Relaxed crystal structures

Cu2MnGeSe4 (Pmn21), relaxed in r2SCAN:
{"group": "Pmn2_1", "cell": {"a": 7.981, "b": 6.835, "c": 6.551}, "sites": [["Cu", "4b", 0.2489, 0.173, 0], ["Mn", "2a", 0, 0.3419, 0.4932], ["Ge", "2a", 0, 0.671, 0.9933], ["Se", "2a", 0, 0.3377, 0.881], ["Se", "2a", 0, 0.6884, 0.3602], ["Se", "4b", 0.241, 0.8423, 0.8661]]}

Cu2MnGeSe4 (I-42m), relaxed in r2SCAN:
{"group": "I-42m", "cell": {"a": 5.68, "c": 11.066}, "sites": [["Mn", "2a", 0, 0, 0], ["Ge", "2b", 0, 0, 0.5], ["Cu", "4d", 0, 0.5, 0.25], ["Se", "8i", 0.2608, 0.2608, 0.1309]]}

Sr2CuFeO3S (P4/nmm), relaxed in r2SCAN:
{"group": "P4/nmm", "origin": 2, "cell": {"a": 3.883, "c": 15.69}, "sites": [["Sr", "2c", 0.25, 0.25, 0.1842], ["Sr", "2c", 0.25, 0.25, 0.4118], ["Cu", "2a", 0.75, 0.25, 0], ["Fe", "2c", 0.25, 0.25, 0.6897], ["O", "2c", 0.25, 0.25, 0.5687], ["O", "4f", 0.75, 0.25, 0.2884], ["S", "2c", 0.25, 0.25, 0.9102]]}

Sr2CuVO3S (P4/nmm), relaxed in r2SCAN:
{"group": "P4/nmm", "origin": 2, "cell": {"a": 3.903, "c": 15.479}, "sites": [["Sr", "2c", 0.25, 0.25, 0.1839], ["Sr", "2c", 0.25, 0.25, 0.4145], ["Cu", "2a", 0.75, 0.25, 0], ["V", "2c", 0.25, 0.25, 0.6973], ["O", "2c", 0.25, 0.25, 0.5715], ["O", "4f", 0.75, 0.25, 0.2873], ["S", "2c", 0.25, 0.25, 0.9094]]}

Cu3ZnMn2Ge2Se8 (P-4), relaxed in r2SCAN:
{"group": "P-4", "cell": {"a": 5.708, "c": 11.236}, "sites": [["Zn", "1a", 0, 0, 0], ["Cu", "1b", 0, 0, 0.5], ["Cu", "1c", 0.5, 0.5, 0], ["Cu", "1d", 0.5, 0.5, 0.5], ["Mn", "2g", 0, 0.5, 0.7433], ["Ge", "2g", 0, 0.5, 0.2533], ["Se", "4h", 0.2542, 0.7464, 0.8787], ["Se", "4h", 0.2567, 0.244, 0.617]]}
